Relaxed structures from a DFT study of a free-standing (111) film of 3 cation layers cut from polar orthorhombic (Pca21) Hf0.5Zr0.5O2; polar axis c, Hf and Zr in alternate planes, 1×2 cell, with 1 × (O²⁻ added on the positive face and O²⁻ taken off on the negative face) per 91 Å² cell

They can include metastable forms, forms that only their symmetry keeps from distorting, and reference structures, such as a clean host or a free molecule. Many lattices were held, and may come from another functional. Learned potentials proposed many of the starting structures, and made any amorphous part.

A film (12 Hf, 48 O and 12 Zr atoms), relaxed in r2SCAN+rVV10:
72
Lattice="7.1419 0 0 7.0829 12.7104 0 0 0 22.3" pbc="T T F"
O 9.505 6.663 6.991
O 5.338 6.004 7.334
O 0.888 0.333 7.378
O 7.188 8.796 7.365
O 12.403 12.025 7.366
O 3.593 2.457 7.459
O 11.008 8.836 7.905
O 6.622 2.697 7.996
Zr 3.302 5.293 7.995
O 9.1 10.37 8.022
Zr 1.75 1.948 8.124
Hf 5.114 1.274 8.213
O 8.755 4.133 8.173
Zr 5.664 7.916 8.177
Hf 8.984 8.194 8.213
Zr 7.287 11.425 8.309
Hf 6.71 4.728 8.38
Hf 11.05 10.906 8.438
O 3.374 0.184 8.845
O 7.322 6.654 8.951
O 5.723 10.11 9.239
O 4.931 4.651 9.368
O 10.06 6.639 9.469
O 6.244 0.179 9.565
O 1.663 1.796 10.149
O 4.566 2.025 10.134
O 8.323 11.766 10.08
O 8.258 8.631 10.218
O 5.299 7.712 10.292
O 7.236 4.493 10.467
O 10.725 10.829 10.527
Zr 3.322 0.428 10.928
Zr 7.156 6.805 11.028
Zr 5.289 3.592 11.121
O 3.284 4.493 11.321
Hf 3.718 6.545 11.343
Hf 12.393 9.645 11.257
Hf 7.047 0.15 11.393
Zr 8.848 10.159 11.391
Hf 8.74 3.391 11.463
O 6.814 10.829 11.778
O 6.924 2.247 11.929
O 10.541 8.531 11.877
O 5.556 5.739 12.025
O 4.965 0.008 12.076
O 8.786 6.348 12.143
O 9.013 12.3 12.331
O 2.939 2.042 12.357
O 6.614 8.354 12.414
O 11.726 10.264 13.128
O 5.074 3.495 13.178
O 8.338 3.87 13.42
O 8.84 9.931 13.471
O 6.944 0.295 13.615
O 3.719 6.624 13.6
Zr 10.649 8.701 14.02
Zr 6.798 2.381 14.127
Zr 8.936 5.817 14.141
Zr 12.25 11.968 14.077
Hf 5.28 5.236 14.19
Hf 3.274 2.507 14.263
Hf 7.062 8.698 14.33
Hf 8.561 11.942 14.281
O 6.951 6.418 14.375
O 4.876 1.383 14.701
O 1.64 1.467 14.836
O 3.327 4.486 14.928
O 8.929 7.837 14.924
O 6.864 10.792 14.881
O 5.193 8.485 15.047
O 10.424 11.733 14.965
O 6.304 3.9 15.309

A film (12 Hf, 48 O and 12 Zr atoms), relaxed in r2SCAN+rVV10:
72
Lattice="7.1419 0 0 7.0829 12.7104 0 0 0 22.2" pbc="T T F"
O 9.046 10.97 6.981
O 3.369 2.872 7.324
O 4.586 6.393 7.277
O 12.266 11.914 7.298
O 8.692 5.73 7.411
O 0.402 0.449 7.483
O 7.201 8.769 7.479
Zr 7.23 11.118 7.931
O 6.871 2.769 7.968
Zr 3.48 4.876 8.031
O 10.486 8.844 8.104
Hf 5.521 1.068 8.175
Zr 1.821 1.798 8.177
Zr 5.394 8.002 8.247
Hf 10.557 10.982 8.215
Hf 8.774 7.683 8.303
Hf 7.264 4.658 8.567
O 3.386 0.376 8.677
O 6.954 6.664 9.015
O 12.707 10.001 9.043
O 9.025 3.728 9.17
O 5.176 4.579 9.177
O 8.572 11.102 9.434
O 9.987 6.412 9.496
O 13.315 12.67 9.607
O 4.731 2.023 10.01
O 1.559 1.41 10.228
O 8.273 8.434 10.193
O 5.157 7.778 10.321
O 10.77 10.967 10.482
O 7.251 4.62 10.659
Zr 3.525 0.437 10.856
Zr 5.299 3.652 11.058
Zr 7.051 6.846 11.114
Hf 12.385 9.758 11.128
Zr 8.904 10.097 11.233
Hf 8.831 3.306 11.274
O 3.368 4.501 11.331
Hf 10.758 6.601 11.345
Hf 7.13 0.24 11.375
O 6.921 10.869 11.491
O 10.5 8.638 11.845
O 6.961 2.313 11.859
O 5.461 5.817 12.021
O 5.068 0.073 12.089
O 9.02 12.259 12.092
O 3.073 2.036 12.225
O 8.775 6.437 12.163
O 6.591 8.455 12.366
O 5.158 3.544 13.144
O 11.819 10.348 13.055
O 8.485 3.881 13.299
O 8.837 9.981 13.382
O 7.037 0.344 13.524
O 10.849 6.711 13.615
Zr 6.911 2.473 14.05
Zr 10.657 8.803 13.98
Hf 5.285 5.292 14.145
Zr 8.938 5.858 14.112
Hf 8.622 11.948 14.132
Zr 12.317 12.027 14.072
Hf 3.343 2.57 14.151
O 6.95 6.504 14.286
Hf 7.076 8.769 14.279
O 4.942 1.435 14.643
O 1.729 1.513 14.717
O 6.923 10.881 14.831
O 3.394 4.524 14.887
O 8.929 7.92 14.891
O 10.458 11.741 14.878
O 5.208 8.598 15.01
O 6.457 4.002 15.219
